Relaxed surfaces of CdBa7Sr6O28 (P-1)

Miller indices refer to the conventional cell with roughly a = 7.5 Å, b = 10.2 Å, c = 10.1 Å, alpha = 60.0°, beta = 90.2°, gamma = 79.0°. A slab's termination, or an adsorbate's site, needn't be the most stable one. Unless it was free, the lattice is the bulk crystal's, which may come from another functional.

A (032) slab (28 Ba, 4 Cd, 112 O and 24 Sr atoms), relaxed in r2SCAN:
168
Lattice="7.5525 0 0 -3.9284 26.5962 0 0 0 27.1888" pbc="T T F"
O 3.677 7.569 7.885
O -0.122 11.377 7.855
O -0.155 18.983 7.918
O 3.503 22.716 7.882
O -0.114 7.515 8.013
O 3.172 14.812 8.026
O -0.315 15.164 8.01
O -0.635 26.146 8.025
O -0.309 22.654 8.052
O 6.968 3.344 8.167
O 3.318 4.048 8.213
O 7.016 0.303 8.251
O 3.945 10.951 8.289
O 3.868 18.6 8.394
Ba 1.717 1.814 8.572
Ba 5.501 5.533 8.65
Ba 1.784 9.536 8.621
Ba 5.281 13.195 8.584
Ba 1.603 24.729 8.599
Ba 1.759 17.042 8.683
Ba -2.243 20.755 8.701
Sr 1.788 5.944 8.804
Sr 5.652 9.244 8.796
Sr 1.338 13.262 8.801
Sr -2.183 24.333 8.789
Sr -1.822 17.029 8.865
Sr 1.457 20.979 8.918
Cd 5.509 1.836 9.036
O 3.877 0.206 9.231
O 0.136 4.093 9.235
O 3.825 15.374 9.247
O -0.307 11.266 9.333
O -3.768 26.169 9.348
O 3.708 7.601 9.376
O 3.21 11.672 9.369
O -0.209 18.993 9.403
O 3.434 22.675 9.372
O 3.891 3.439 9.451
O -0.119 7.554 9.505
O -0.24 15.134 9.497
O 3.152 19.241 9.536
O -0.354 22.692 9.543
O 1.736 1.819 11.171
O 1.73 5.675 11.236
O 1.875 9.506 11.222
O 5.433 13.15 11.2
O 1.668 24.686 11.203
O 5.905 1.503 11.307
O 1.668 13.218 11.251
O 1.378 16.685 11.337
O -2.393 17.35 11.319
O -2.08 24.647 11.258
O 5.179 5.325 11.358
O 5.809 9.181 11.428
O -2.467 20.52 11.403
O 1.372 21.175 11.45
Ba 3.73 0.031 11.923
Ba -0.245 3.749 11.888
Sr 3.338 3.733 11.919
Ba 3.595 15.217 11.916
Cd 3.552 18.941 11.909
Sr -3.876 26.393 11.901
Sr 0.147 7.596 11.991
Ba 3.763 7.569 12.01
Ba -0.24 11.277 11.988
Sr 3.476 11.49 12.002
Sr -0.232 14.875 11.961
Ba -0.211 18.948 11.958
Ba 3.541 22.677 11.998
Sr -0.183 23.04 11.999
O 5.224 2.159 12.461
O 5.883 5.976 12.494
O -1.785 16.727 12.53
O 2.04 17.371 12.475
O -1.792 21.22 12.522
O 1.629 1.774 12.642
O 2.008 20.528 12.633
O 1.773 5.652 12.708
O 1.772 9.502 12.688
O 5.184 9.779 12.652
O 1.651 13.242 12.728
O 5.439 13.205 12.675
O -2.097 24.694 12.737
O 1.734 24.76 12.676
O 3.873 0.059 14.547
O -0.161 3.669 14.512
O 3.67 3.735 14.452
O -0.078 15.188 14.461
O 3.687 15.224 14.514
O 3.942 18.65 14.537
O -0.199 18.927 14.501
O -0.199 22.778 14.481
O -0.434 7.901 14.556
O 3.365 7.209 14.667
O -0.467 11.058 14.714
O 3.358 11.702 14.659
O 3.243 22.453 14.694
O -3.65 26.27 14.728
Sr 1.757 5.389 15.19
Ba 5.584 5.752 15.191
Ba 1.784 9.482 15.231
Sr 1.806 13.554 15.228
Sr -1.903 16.939 15.187
Ba 1.813 17.152 15.2
Sr 1.426 20.833 15.198
Ba -2.19 20.86 15.179
Ba 1.771 1.802 15.266
Sr 5.45 2.036 15.288
Cd 5.573 9.488 15.28
Ba 5.53 13.212 15.273
Sr -1.765 24.696 15.27
Ba 1.818 24.68 15.301
O 0.201 7.255 15.739
O 4.04 7.909 15.786
O 3.317 19.249 15.761
O 3.946 23.104 15.831
O 7.149 0.33 15.882
O 3.653 3.782 15.931
O 3.966 11.079 15.87
O 0.195 11.744 15.852
O -0.094 15.211 15.938
O 3.766 0.014 16.018
O -0.094 3.744 15.985
O 3.693 15.279 15.989
O -0.301 18.923 15.967
O -0.156 22.754 15.953
O 1.927 5.737 17.646
O 5.974 9.188 17.653
O 1.813 13.296 17.691
O 1.692 20.875 17.683
O -2.318 24.99 17.738
O 5.342 2.26 17.841
O 5.692 5.754 17.817
O 1.782 9.436 17.786
O -1.637 16.757 17.82
O -2.135 20.828 17.813
O 5.301 13.055 17.941
O 1.88 17.164 17.856
O 1.624 1.627 17.958
O 1.437 24.336 17.954
Cd 3.617 26.593 18.153
Sr 0.116 7.45 18.27
Sr 3.396 11.4 18.324
Sr 3.756 4.096 18.4
Sr 0.235 15.167 18.388
Sr 3.474 19.185 18.393
Sr -0.215 22.485 18.385
Ba 3.817 7.674 18.488
Ba -0.186 11.387 18.506
Ba 3.625 22.896 18.539
Ba 3.785 0.019 18.617
Ba -0.03 3.701 18.59
Ba 3.845 15.234 18.605
Ba -0.211 18.893 18.568
O 5.258 9.829 18.795
O 6.039 1.53 18.937
O -2.371 17.478 18.9
O -1.745 24.382 18.976
O 2.158 25.085 19.022
O 1.882 5.776 19.137
O 2.208 2.283 19.164
O 1.889 13.265 19.179
O -1.598 13.617 19.163
O 1.688 20.914 19.175
O 5.622 5.713 19.307
O 1.728 9.446 19.27
O 1.696 17.052 19.334
O -2.104 20.86 19.304
